Relaxed surfaces of ReI3 (P21/m)

Miller indices refer to the conventional cell with roughly a = 9.3 Å, b = 11.3 Å, c = 8.8 Å, beta = 110.2°. A slab's termination, or an adsorbate's site, needn't be the most stable one. Unless it was free, the lattice is the bulk crystal's, which may come from another functional.

A (110) slab with CO added as an adsorbate (1 C, 36 I, 1 O and 12 Re atoms), relaxed in r2SCAN+rVV10 with the first 24 atoms held:
50
Lattice="8.8267 0 0 -3.135 14.3536 0 0 0 26.9097" pbc="T T F"
I 4.59 9.137 5.714
I 5.288 3.288 6.118
I -1.354 6.762 6.198
I 3.312 0.156 6.596
I 0.306 10.049 6.907
Re 6.705 9.208 7.233
I 7.842 1.042 7.6
Re 5.26 1.2 7.928
I 5.985 11.803 7.915
I 2.045 3.535 8.077
I 4.245 6.282 8.29
Re 4.583 3.375 8.779
Re 6.729 7.328 8.787
I 7.06 4.454 9.318
I 2.257 13.241 9.423
I 0.442 7.223 9.538
Re 6.063 9.55 9.521
I 3.462 9.704 9.633
I 2.097 0.611 10.238
Re 4.616 1.393 10.262
I -0.823 10.646 10.845
I 7.095 1.577 11.448
I 3.897 3.793 11.414
I 5.963 7.556 11.419
I 4.286 0.127 12.958
I 2.261 8.475 12.985
I 4.34 12.265 12.975
I 0.24 5.381 13.557
Re 6.765 0.306 14.142
I 0.458 1.087 14.163
I 4.764 6.313 14.708
Re 2.174 6.483 14.883
I -1.001 8.83 14.885
I 5.991 2.808 14.991
I 1.185 11.599 15.093
Re 1.531 8.693 15.622
Re 3.664 12.672 15.614
I 4.004 9.77 16.07
I -2.622 12.506 16.308
Re 6.128 0.491 16.478
I 2.265 4.232 16.499
I 3.547 0.647 16.815
Re 1.554 6.789 17.244
I -1.019 6.035 17.271
I 8.08 1.531 17.809
I 0.821 9.254 18.225
I 2.972 12.749 18.281
I 3.962 7.024 18.462
C 1.266 6.013 19.173
O 1.108 5.578 20.207

A (110) slab with CO added as an adsorbate (1 C, 36 I, 1 O and 12 Re atoms), relaxed in r2SCAN+rVV10 with the first 24 atoms held:
50
Lattice="8.8267 0 0 -3.135 14.3536 0 0 0 26.9097" pbc="T T F"
I 4.59 9.137 5.714
I 5.288 3.288 6.118
I -1.354 6.762 6.198
I 3.312 0.156 6.596
I 0.306 10.049 6.907
Re 6.705 9.208 7.233
I 7.842 1.042 7.6
Re 5.26 1.2 7.928
I 5.985 11.803 7.915
I 2.045 3.535 8.077
I 4.245 6.282 8.29
Re 4.583 3.375 8.779
Re 6.729 7.328 8.787
I 7.06 4.454 9.318
I 2.257 13.241 9.423
I 0.442 7.223 9.538
Re 6.063 9.55 9.521
I 3.462 9.704 9.633
I 2.097 0.611 10.238
Re 4.616 1.393 10.262
I -0.823 10.646 10.845
I 7.095 1.577 11.448
I 3.897 3.793 11.414
I 5.963 7.556 11.419
I 4.296 0.135 12.965
I 2.288 8.515 13.01
I 4.288 12.231 13.024
I 0.257 5.408 13.53
I 0.458 1.024 14.111
Re 6.761 0.289 14.173
I 4.79 6.355 14.775
Re 2.19 6.49 14.877
I -1.027 8.809 14.878
I 6.056 2.818 14.994
I 1.169 11.587 15.144
Re 1.507 8.697 15.641
Re 3.635 12.688 15.658
I 3.97 9.751 16.179
I -2.66 12.452 16.329
I 2.276 4.21 16.445
I 3.434 0.519 16.55
Re 6.147 0.574 16.567
Re 1.538 6.794 17.167
I -0.884 5.93 17.483
I 8.411 1.418 17.688
C 5.518 1.84 18.129
I 0.748 9.222 18.237
I 2.949 12.814 18.325
I 3.643 6.846 18.698
O 5.192 2.537 18.963

A (110) slab with CO added as an adsorbate (1 C, 36 I, 1 O and 12 Re atoms), relaxed in r2SCAN+rVV10 with the first 24 atoms held:
50
Lattice="8.8267 0 0 -3.135 14.3536 0 0 0 26.9097" pbc="T T F"
I 4.59 9.137 5.714
I 5.288 3.288 6.118
I -1.354 6.762 6.198
I 3.312 0.156 6.596
I 0.306 10.049 6.907
Re 6.705 9.208 7.233
I 7.842 1.042 7.6
Re 5.26 1.2 7.928
I 5.985 11.803 7.915
I 2.045 3.535 8.077
I 4.245 6.282 8.29
Re 4.583 3.375 8.779
Re 6.729 7.328 8.787
I 7.06 4.454 9.318
I 2.257 13.241 9.423
I 0.442 7.223 9.538
Re 6.063 9.55 9.521
I 3.462 9.704 9.633
I 2.097 0.611 10.238
Re 4.616 1.393 10.262
I -0.823 10.646 10.845
I 7.095 1.577 11.448
I 3.897 3.793 11.414
I 5.963 7.556 11.419
I 4.287 0.132 12.96
I 2.282 8.513 12.988
I 4.349 12.27 12.998
I 0.232 5.428 13.556
Re 6.764 0.318 14.147
I 0.455 1.101 14.172
I 4.776 6.357 14.772
Re 2.176 6.515 14.882
I -1.025 8.85 14.87
I 5.987 2.825 14.982
I 1.183 11.612 15.094
Re 1.514 8.738 15.621
Re 3.66 12.691 15.632
I 3.999 9.782 16.118
I -2.632 12.531 16.342
Re 6.116 0.514 16.48
I 2.245 4.258 16.482
I 3.535 0.674 16.809
Re 1.535 6.856 17.171
I -0.896 6.024 17.498
I 8.064 1.557 17.813
I 0.78 9.301 18.211
I 2.95 12.784 18.292
I 3.652 6.91 18.688
O 6.073 10.188 19.641
C 5.003 10.309 19.975

A (110) slab with CO added as an adsorbate (1 C, 36 I, 1 O and 12 Re atoms), relaxed in r2SCAN+rVV10 with the first 24 atoms held:
50
Lattice="8.8267 0 0 -3.135 14.3536 0 0 0 26.9097" pbc="T T F"
I 4.59 9.137 5.714
I 5.288 3.288 6.118
I -1.354 6.762 6.198
I 3.312 0.156 6.596
I 0.306 10.049 6.907
Re 6.705 9.208 7.233
I 7.842 1.042 7.6
Re 5.26 1.2 7.928
I 5.985 11.803 7.915
I 2.045 3.535 8.077
I 4.245 6.282 8.29
Re 4.583 3.375 8.779
Re 6.729 7.328 8.787
I 7.06 4.454 9.318
I 2.257 13.241 9.423
I 0.442 7.223 9.538
Re 6.063 9.55 9.521
I 3.462 9.704 9.633
I 2.097 0.611 10.238
Re 4.616 1.393 10.262
I -0.823 10.646 10.845
I 7.095 1.577 11.448
I 3.897 3.793 11.414
I 5.963 7.556 11.419
I 4.306 0.116 12.962
I 2.281 8.516 13.013
I 4.309 12.241 13.024
I 0.238 5.408 13.538
I 0.465 1.026 14.09
Re 6.754 0.31 14.159
I 4.779 6.354 14.788
Re 2.177 6.488 14.884
I -1.032 8.823 14.888
I 6.002 2.82 14.958
I 1.184 11.603 15.136
Re 1.504 8.698 15.647
Re 3.629 12.699 15.663
I 3.967 9.763 16.184
I -2.65 12.453 16.297
Re 6.05 0.574 16.532
I 2.258 4.208 16.451
I 3.38 0.566 16.601
C 7.842 1.076 17.183
Re 1.527 6.796 17.173
O 0.08 1.318 17.517
I -0.883 5.921 17.501
I 0.745 9.231 18.239
I 2.925 12.833 18.312
I 3.626 6.834 18.707
I 5.87 2.366 18.775

A (110) slab (36 I and 12 Re atoms), relaxed in r2SCAN+rVV10 with the first 24 atoms held:
48
Lattice="8.8267 0 0 -3.135 14.3536 0 0 0 26.9097" pbc="T T F"
I 4.59 9.137 5.714
I 5.288 3.288 6.118
I -1.354 6.762 6.198
I 3.312 0.156 6.596
I 0.306 10.049 6.907
Re 6.705 9.208 7.233
I 7.842 1.042 7.6
Re 5.26 1.2 7.928
I 5.985 11.803 7.915
I 2.045 3.535 8.077
I 4.245 6.282 8.29
Re 4.583 3.375 8.779
Re 6.729 7.328 8.787
I 7.06 4.454 9.318
I 2.257 13.241 9.423
I 0.442 7.223 9.538
Re 6.063 9.55 9.521
I 3.462 9.704 9.633
I 2.097 0.611 10.238
Re 4.616 1.393 10.262
I -0.823 10.646 10.845
I 7.095 1.577 11.448
I 3.897 3.793 11.414
I 5.963 7.556 11.419
I 4.285 0.139 12.962
I 2.29 8.548 13.006
I 4.345 12.278 13.017
I 0.251 5.453 13.558
Re 6.763 0.332 14.152
I 0.454 1.114 14.174
I 4.783 6.392 14.79
Re 2.183 6.546 14.895
I -1.025 8.871 14.869
I 5.986 2.845 14.972
I 1.178 11.637 15.115
Re 1.509 8.764 15.635
Re 3.658 12.715 15.649
I 3.991 9.81 16.147
I -2.632 12.555 16.356
Re 6.116 0.543 16.484
I 2.26 4.288 16.493
I 3.535 0.707 16.813
Re 1.53 6.879 17.182
I -0.895 6.027 17.497
I 8.066 1.594 17.808
I 0.752 9.32 18.224
I 2.947 12.82 18.308
I 3.634 6.948 18.716

A (110) slab (36 I and 12 Re atoms), relaxed in HSE06+D4 with the first 24 atoms held:
48
Lattice="8.8267 0 0 -3.135 14.3536 0 0 0 26.9097" pbc="T T F"
I 4.59 9.137 5.714
I 5.288 3.288 6.118
I -1.354 6.762 6.198
I 3.312 0.156 6.596
I 0.306 10.049 6.907
Re 6.705 9.208 7.233
I 7.842 1.042 7.6
Re 5.26 1.2 7.928
I 5.985 11.803 7.915
I 2.045 3.535 8.077
I 4.245 6.282 8.29
Re 4.583 3.375 8.779
Re 6.729 7.328 8.787
I 7.06 4.454 9.318
I 2.257 13.241 9.423
I 0.442 7.223 9.538
Re 6.063 9.55 9.521
I 3.462 9.704 9.633
I 2.097 0.611 10.238
Re 4.616 1.393 10.262
I -0.823 10.646 10.845
I 7.095 1.577 11.448
I 3.897 3.793 11.414
I 5.963 7.556 11.419
I 4.301 0.145 12.893
I 2.31 8.525 12.891
I 4.333 12.304 12.92
I 0.254 5.446 13.438
Re 6.772 0.324 14.085
I 0.471 1.077 14.073
I 4.779 6.365 14.695
I -1.004 8.903 14.736
Re 2.186 6.52 14.769
I 6.025 2.823 14.915
I 1.21 11.587 14.965
Re 1.529 8.744 15.497
Re 3.662 12.694 15.538
I 4 9.824 15.996
I -2.622 12.491 16.2
Re 6.134 0.506 16.42
I 2.228 4.264 16.388
I 3.557 0.65 16.715
Re 1.527 6.871 17.045
I -0.905 6.064 17.368
I 8.107 1.51 17.724
I 0.776 9.324 18.059
I 2.97 12.732 18.191
I 3.632 6.952 18.564

A (110) slab with CO added as an adsorbate (1 C, 36 I, 1 O and 12 Re atoms), relaxed in HSE06+D4 with the first 24 atoms held:
50
Lattice="8.8267 0 0 -3.135 14.3536 0 0 0 26.9097" pbc="T T F"
I 4.59 9.137 5.714
I 5.288 3.288 6.118
I -1.354 6.762 6.198
I 3.312 0.156 6.596
I 0.306 10.049 6.907
Re 6.705 9.208 7.233
I 7.842 1.042 7.6
Re 5.26 1.2 7.928
I 5.985 11.803 7.915
I 2.045 3.535 8.077
I 4.245 6.282 8.29
Re 4.583 3.375 8.779
Re 6.729 7.328 8.787
I 7.06 4.454 9.318
I 2.257 13.241 9.423
I 0.442 7.223 9.538
Re 6.063 9.55 9.521
I 3.462 9.704 9.633
I 2.097 0.611 10.238
Re 4.616 1.393 10.262
I -0.823 10.646 10.845
I 7.095 1.577 11.448
I 3.897 3.793 11.414
I 5.963 7.556 11.419
I 4.294 0.131 12.884
I 2.307 8.492 12.865
I 4.324 12.295 12.897
I 0.27 5.394 13.421
Re 6.762 0.308 14.075
I 0.46 1.068 14.07
I 4.788 6.318 14.621
Re 2.206 6.476 14.735
I -0.968 8.862 14.756
I 6.006 2.801 14.915
I 1.21 11.558 14.956
Re 1.561 8.685 15.479
Re 3.656 12.672 15.518
I 4.008 9.8 15.953
I -2.627 12.471 16.177
Re 6.124 0.478 16.411
I 2.265 4.23 16.389
I 3.546 0.61 16.706
I -1.004 6.06 17.124
Re 1.569 6.79 17.082
I 8.092 1.485 17.721
I 0.843 9.236 18.056
I 2.968 12.693 18.174
I 3.95 7.042 18.331
C 1.262 6.022 19.019
O 1.1 5.588 20.045
